Relaxed structures: Cs2SrF4

Hydrostatic pressure was applied to Cs2SrF4. The atoms and the lattice relaxed at each pressure.

Cs2SrF4 (I4/mmm), relaxed in MS1 (VASP):
{"group": "I4/mmm", "cell": {"a": 4.789, "c": 15.103}, "sites": [["Cs", "4e", 0, 0, 0.351], ["F", "4c", 0, 0.5, 0], ["F", "4e", 0, 0, 0.1604], ["Sr", "2a", 0, 0, 0]]}

Cs2SrF4 (I4/mmm), at 1 GPa, relaxed in HSE06 (our DFT code):
{"group": "I4/mmm", "cell": {"a": 4.719, "c": 14.874}, "sites": [["Cs", "4e", 0, 0, 0.3511], ["F", "4c", 0, 0.5, 0], ["F", "4e", 0, 0, 0.161], ["Sr", "2a", 0, 0, 0]]}

Cs2SrF4 (I4/mmm), at 1 GPa, relaxed in PBEsol (our DFT code):
{"group": "I4/mmm", "cell": {"a": 4.671, "c": 14.619}, "sites": [["Cs", "4e", 0, 0, 0.3523], ["F", "4c", 0, 0.5, 0], ["F", "4e", 0, 0, 0.1624], ["Sr", "2a", 0, 0, 0]]}

Cs2SrF4 (I4/mmm), at 1 GPa, relaxed in r2SCAN (our DFT code):
{"group": "I4/mmm", "cell": {"a": 4.692, "c": 14.8}, "sites": [["Cs", "4e", 0, 0, 0.3521], ["F", "4c", 0, 0.5, 0], ["F", "4e", 0, 0, 0.1614], ["Sr", "2a", 0, 0, 0]]}

Cs2SrF4 (I4/mmm), at 1 GPa, relaxed in r2SCAN+D4 (our DFT code):
{"group": "I4/mmm", "cell": {"a": 4.683, "c": 14.771}, "sites": [["Cs", "4e", 0, 0, 0.3521], ["F", "4c", 0, 0.5, 0], ["F", "4e", 0, 0, 0.1616], ["Sr", "2a", 0, 0, 0]]}

Cs2SrF4 (I4/mmm), at 2 GPa, relaxed in HSE06 (our DFT code):
{"group": "I4/mmm", "cell": {"a": 4.679, "c": 14.741}, "sites": [["Cs", "4e", 0, 0, 0.3513], ["F", "4c", 0, 0.5, 0], ["F", "4e", 0, 0, 0.1618], ["Sr", "2a", 0, 0, 0]]}

Cs2SrF4 (I4/mmm), at 2 GPa, relaxed in PBEsol (our DFT code):
{"group": "I4/mmm", "cell": {"a": 4.633, "c": 14.497}, "sites": [["Cs", "4e", 0, 0, 0.3526], ["F", "4c", 0, 0.5, 0], ["F", "4e", 0, 0, 0.1631], ["Sr", "2a", 0, 0, 0]]}

Cs2SrF4 (I4/mmm), at 2 GPa, relaxed in r2SCAN (our DFT code):
{"group": "I4/mmm", "cell": {"a": 4.655, "c": 14.677}, "sites": [["Cs", "4e", 0, 0, 0.3522], ["F", "4c", 0, 0.5, 0], ["F", "4e", 0, 0, 0.1621], ["Sr", "2a", 0, 0, 0]]}

Cs2SrF4 (I4/mmm), at 2 GPa, relaxed in r2SCAN+D4 (our DFT code):
{"group": "I4/mmm", "cell": {"a": 4.647, "c": 14.65}, "sites": [["Cs", "4e", 0, 0, 0.3522], ["F", "4c", 0, 0.5, 0], ["F", "4e", 0, 0, 0.1623], ["Sr", "2a", 0, 0, 0]]}

Cs2SrF4 (I4/mmm), at 4 GPa, relaxed in HSE06 (our DFT code):
{"group": "I4/mmm", "cell": {"a": 4.612, "c": 14.519}, "sites": [["Cs", "4e", 0, 0, 0.3517], ["F", "4c", 0, 0.5, 0], ["F", "4e", 0, 0, 0.163], ["Sr", "2a", 0, 0, 0]]}

Cs2SrF4 (I4/mmm), at 4 GPa, relaxed in PBEsol (our DFT code):
{"group": "I4/mmm", "cell": {"a": 4.57, "c": 14.295}, "sites": [["Cs", "4e", 0, 0, 0.353], ["F", "4c", 0, 0.5, 0], ["F", "4e", 0, 0, 0.1642], ["Sr", "2a", 0, 0, 0]]}

Cs2SrF4 (I4/mmm), at 4 GPa, relaxed in r2SCAN (our DFT code):
{"group": "I4/mmm", "cell": {"a": 4.593, "c": 14.47}, "sites": [["Cs", "4e", 0, 0, 0.3525], ["F", "4c", 0, 0.5, 0], ["F", "4e", 0, 0, 0.1633], ["Sr", "2a", 0, 0, 0]]}

Cs2SrF4 (I4/mmm), at 4 GPa, relaxed in MS1 (VASP):
{"group": "I4/mmm", "cell": {"a": 4.635, "c": 14.583}, "sites": [["Cs", "4e", 0, 0, 0.3518], ["F", "4c", 0, 0.5, 0], ["F", "4e", 0, 0, 0.1634], ["Sr", "2a", 0, 0, 0]]}

Cs2SrF4 (I4/mmm), at 4 GPa, relaxed in r2SCAN+D4 (our DFT code):
{"group": "I4/mmm", "cell": {"a": 4.585, "c": 14.446}, "sites": [["Cs", "4e", 0, 0, 0.3526], ["F", "4c", 0, 0.5, 0], ["F", "4e", 0, 0, 0.1634], ["Sr", "2a", 0, 0, 0]]}
